Relaxed surfaces of SmMoN3 (R3c)

Miller indices refer to the conventional cell with roughly a = 5.5 Å, c = 13.8 Å. A slab's termination, or an adsorbate's site, needn't be the most stable one. Unless it was free, the lattice is the bulk crystal's, which may come from another functional.

A (10-14) slab (16 Mo, 48 N and 16 Sm atoms), relaxed in r2SCAN with the first 32 atoms held:
80
Lattice="7.9562 0 0 0 11.239 0 0 0 26.7243" pbc="T T F"
Mo 0.189 0 11.865
Mo 4.167 0 11.865
Sm 2.184 2.81 11.857
Sm 6.163 2.81 11.857
Mo 0.189 5.62 11.865
Mo 4.167 5.62 11.865
Sm 2.184 8.429 11.857
Sm 6.163 8.429 11.857
N 5.946 0.409 12.156
N 1.968 5.211 12.156
N 5.946 6.028 12.156
N 1.968 10.83 12.156
N 3.668 1.612 13.362
N 7.646 4.007 13.362
N 3.668 7.232 13.362
N 7.646 9.627 13.362
N 0.267 1.203 13.772
N 4.245 4.416 13.772
N 0.267 6.823 13.772
N 4.245 10.036 13.772
Sm 2.176 0 14.673
Sm 6.154 0 14.673
Mo 0.18 2.81 14.682
Mo 4.158 2.81 14.682
Sm 2.176 5.62 14.673
Sm 6.154 5.62 14.673
Mo 0.18 8.429 14.682
Mo 4.158 8.429 14.682
N 5.937 2.401 14.972
N 1.959 3.218 14.972
N 5.937 8.021 14.972
N 1.959 8.838 14.972
N 3.932 1.548 7.811
N 7.91 4.071 7.811
N 0.165 1.093 8.138
N 4.143 4.526 8.138
N 0.303 6.861 8.169
N 4.281 9.998 8.169
Sm 2.244 0.199 8.818
Sm 6.222 5.421 8.818
Sm 6.068 0.302 8.946
Mo 0.143 2.745 8.944
Mo 4.121 2.874 8.944
Sm 2.09 5.318 8.946
N 5.958 7.982 9.266
Mo 0.219 8.184 9.281
Mo 4.197 8.674 9.281
N 1.98 8.877 9.266
N 6.039 2.586 9.465
N 2.061 3.034 9.465
N 3.769 1.077 10.501
N 7.747 4.543 10.501
N 3.587 6.724 10.467
N 7.565 10.134 10.467
N 0.3 7.337 10.973
N 4.278 9.522 10.973
N 0.256 1.632 11.062
N 4.234 3.988 11.062
N 3.7 6.834 16.132
N 7.678 10.024 16.132
N 3.703 1.299 16.174
N 7.681 4.32 16.174
N 0.396 7.195 16.736
N 4.374 9.664 16.736
N 7.826 1.587 17.179
N 3.848 4.032 17.179
Mo 3.789 0.039 17.527
Sm 5.705 2.576 17.515
Sm 1.727 3.043 17.515
Mo 7.767 5.581 17.527
Sm 2.3 8.327 17.482
Sm 6.278 8.531 17.482
Mo 4.175 5.844 17.646
Mo 0.197 11.014 17.646
N 6.013 6.095 18.049
N 2.035 10.763 18.049
N 4.808 0.852 18.702
N 0.83 4.768 18.702
N 3.239 6.709 18.838
N 7.217 10.149 18.838

A (11-20) slab (8 Mo, 24 N and 8 Sm atoms), relaxed in r2SCAN with the first 16 atoms held:
40
Lattice="5.6322 0 0 0.0253 7.9561 0 0 0 27.102" pbc="T T F"
N 2.773 1.95 11.737
Mo 3.058 0.17 12.146
Sm 0.257 2.166 12.146
Mo 3.071 4.149 12.146
Sm 0.27 6.144 12.146
N 2.786 5.928 12.555
N 1.152 0.254 13.35
N 4.388 3.654 13.344
N 3.968 0.254 13.752
N 1.572 3.654 13.758
N 5.602 5.928 14.547
Mo 0.242 0.17 14.956
Sm 3.073 2.166 14.956
Mo 0.255 4.149 14.956
Sm 3.086 6.144 14.956
N 5.589 1.95 15.365
N 2.087 0.117 8.218
N 2.083 3.972 8.457
N 5.594 5.982 8.914
Mo 0.672 7.907 9.199
Mo 0.562 4.054 9.317
N 0.031 2.011 9.386
Sm 3.271 6.054 9.363
Sm 3.276 2.046 9.457
N 4.001 4.156 10.559
N 1.499 7.599 10.746
N 4.29 7.744 10.811
N 1.172 4.204 11.027
N 3.988 4.204 16.075
N 1.474 7.744 16.291
N 4.316 7.599 16.356
N 1.185 4.156 16.543
Sm 0.46 2.046 17.645
N 2.847 2.011 17.716
Sm 0.455 6.054 17.739
Mo 3.378 4.054 17.785
Mo 3.489 7.907 17.903
N 2.777 5.982 18.188
N 4.899 3.972 18.645
N 4.903 0.117 18.884

A (10-14) slab (8 Mo, 24 N and 8 Sm atoms), relaxed in r2SCAN with the first 20 atoms held:
40
Lattice="5.6195 0 0 0 7.9562 0 0 0 25.5182" pbc="T T F"
N 4.422 3.677 10.546
N 1.198 7.655 10.546
N 4.013 0.276 10.956
N 1.606 4.254 10.956
Mo 0 0.189 11.865
Sm 2.81 2.184 11.857
Mo 0 4.167 11.865
Sm 2.81 6.163 11.857
N 0.409 1.968 12.156
N 5.211 5.946 12.156
N 4.007 3.668 13.362
N 1.612 7.646 13.362
N 4.416 0.267 13.772
N 1.203 4.245 13.772
Mo 2.81 0.18 14.682
Sm 0 2.176 14.673
Mo 2.81 4.158 14.682
Sm 0 6.154 14.673
N 2.401 1.959 14.972
N 3.218 5.937 14.972
N 4.202 3.918 7.882
N 1.417 7.896 7.882
N 4.315 0.319 8.076
N 1.304 4.297 8.076
Sm 0.119 2.216 8.684
Sm 5.501 6.195 8.684
Mo 2.77 0.242 9.014
Mo 2.849 4.22 9.014
N 2.388 2.069 9.502
N 3.232 6.047 9.502
N 4.262 3.749 16.434
N 1.357 7.727 16.434
N 4.046 0.211 16.71
N 1.573 4.189 16.71
Sm 2.602 2.036 17.274
Sm 3.018 6.014 17.274
Mo 0.001 0.128 17.614
Mo 5.618 4.107 17.614
N 0.325 1.93 18.128
N 5.294 5.908 18.128

A (01-15) slab (20 Mo, 60 N and 20 Sm atoms), relaxed in r2SCAN with the first 34 atoms held:
100
Lattice="9.7406 0 0 -3.242 10.7613 0 0 0 27.4715" pbc="T T F"
Mo 6.668 2.009 12.07
Mo 5.047 7.389 12.07
N 8.356 1.267 12.185
N 6.735 6.647 12.185
N 2.327 4.062 12.357
N 0.706 9.443 12.357
N 6.958 3.774 12.535
N 5.337 9.155 12.535
Sm 3.427 1.033 12.68
Sm 1.806 6.413 12.68
Mo 0.176 0.053 13.272
Mo -1.445 5.434 13.272
N 1.174 1.605 13.386
N -0.447 6.985 13.386
N 5.812 1.324 13.559
N 4.191 6.705 13.559
N -0.227 4.123 13.736
N -1.848 9.503 13.736
Sm 5.056 4.458 13.882
Sm 3.435 9.838 13.882
Mo 1.805 3.478 14.473
Mo 0.184 8.859 14.473
N 3.493 2.736 14.588
N 1.872 8.117 14.588
N 8.826 0.151 14.76
N 7.205 5.532 14.76
N 2.095 5.243 14.937
N 0.474 10.624 14.937
Sm 8.305 2.502 15.083
Sm 6.684 7.883 15.083
Mo 5.054 1.523 15.674
Mo 3.433 6.903 15.674
N 6.052 3.074 15.789
N 4.431 8.455 15.789
N 6.91 2.094 7.358
Sm 0.16 9.086 7.99
Sm 1.746 3.584 8.069
N -0.557 4.164 8.334
N -2.144 9.455 8.319
Mo 8.232 2.54 8.439
Mo 6.731 7.923 8.594
N -0.161 1.173 8.715
N 3.235 0.382 8.791
N 7.794 6.427 8.753
N 3.95 3.727 8.87
N 2.293 9.09 8.886
Sm 5.198 1.754 8.977
N 1.644 5.595 8.963
Sm 3.406 7.068 9.173
Mo 1.511 0.691 9.514
Mo -0.127 5.956 9.5
N 0.18 7.786 9.942
N 5.482 8.068 9.908
N 7.283 2.624 10.018
N 1.9 2.458 10.1
Sm 6.624 4.945 10.344
Sm 5.043 10.389 10.319
Mo 3.518 3.909 10.753
Mo 1.888 9.341 10.762
N 5.989 0.212 10.962
N 4.349 5.602 10.981
N -0.621 5.274 11.118
N -2.213 10.634 11.08
N 4.703 2.691 11.353
N 3.025 8.057 11.364
Sm -1.42 8.392 11.532
Sm 0.163 3.042 11.561
N 0.978 2.77 15.952
N -0.598 8.158 15.984
Sm 1.717 0.48 16.149
Sm 0.075 5.856 16.065
N 6.233 0.24 16.181
N 4.617 5.625 16.205
Mo 5.066 10.264 16.945
N 8.334 4.16 16.966
Mo 6.672 4.942 16.95
N 6.712 9.502 16.995
N 2.245 7.096 17.144
N 3.914 1.694 17.235
N 8.57 1.369 17.328
N 7.044 6.772 17.357
Sm 1.657 9.359 17.399
Sm 3.384 3.993 17.594
N 1.048 4.76 18.112
N -0.613 10.118 18.105
Mo -0.178 2.97 18.225
N 5.731 4.234 18.305
Mo -1.535 8.284 18.298
N 4.101 9.524 18.265
Sm 6.608 1.976 18.503
Sm 5.085 7.417 18.648
Mo 1.591 6.332 18.812
Mo 3.435 0.84 18.961
N 0.115 7.565 18.959
N 1.395 2.378 19.118
N 5.045 0.39 19.423
N 8.449 3.001 19.524
N 3.232 6.139 19.481
N 2.543 2.473 19.585
N 7.11 8.291 19.606

A (11-26) slab (12 Mo, 36 N and 12 Sm atoms), relaxed in r2SCAN with the first 26 atoms held:
60
Lattice="7.9562 0 0 -3.9691 8.8872 0 0 0 26.3993" pbc="T T F"
N 1.986 3.941 11.291
N 0.294 7.74 11.288
N 3.695 8.258 11.547
N 5.964 3.166 11.55
Mo 0.207 3.646 11.696
Mo 4.185 3.646 11.696
N 4.272 5.458 12.05
Sm 2.202 0.984 12.595
Sm 6.18 0.984 12.595
N -0.283 5.2 12.568
N 0.294 2.41 13.068
N -1.983 7.499 13.072
N 3.695 2.928 13.327
N 1.995 6.723 13.331
Mo 0.216 7.203 13.477
Mo 4.194 7.203 13.477
N 4.272 0.128 13.831
N 3.704 8.757 14.349
Sm -1.767 4.541 14.376
Sm 2.211 4.541 14.376
N 4.281 5.968 14.849
N 5.973 2.169 14.853
N 1.995 1.393 15.112
N -0.274 6.485 15.108
Mo 0.216 1.873 15.258
Mo 4.194 1.873 15.258
N -2.104 5.081 7.499
N 1.831 4.931 7.738
Mo 4.108 5.391 8.116
Mo -0.02 5.474 8.108
N -0.088 7.171 8.541
N 3.925 6.962 8.967
Sm 2.014 2.983 9.186
N 5.916 0.22 9.294
Sm 5.978 2.662 9.258
N 4.121 4.222 9.482
N -0.266 4.617 9.681
Mo 0.217 8.808 9.841
N -2.004 8.65 9.864
Mo -3.8 8.854 9.916
N 0.122 1.881 10.017
N 3.764 1.703 10.398
Sm 2.256 6.314 10.887
Sm -1.767 6.354 10.865
N 0.342 3.688 15.526
N 3.703 3.513 15.901
Sm -1.71 8.06 16.365
Sm 2.272 8.084 16.51
N 2.081 5.566 16.635
N -1.9 5.033 16.68
N 4.354 0.916 16.794
N -0.298 1.279 16.906
Mo 0.172 5.526 17.11
Mo 4.203 5.457 17.083
N 4.284 7.23 17.467
Sm 2.124 3.185 17.646
Sm 6.135 3.046 17.77
N -0.066 7.139 17.779
N 0.149 4.168 18.365
N 4.048 4.271 18.46
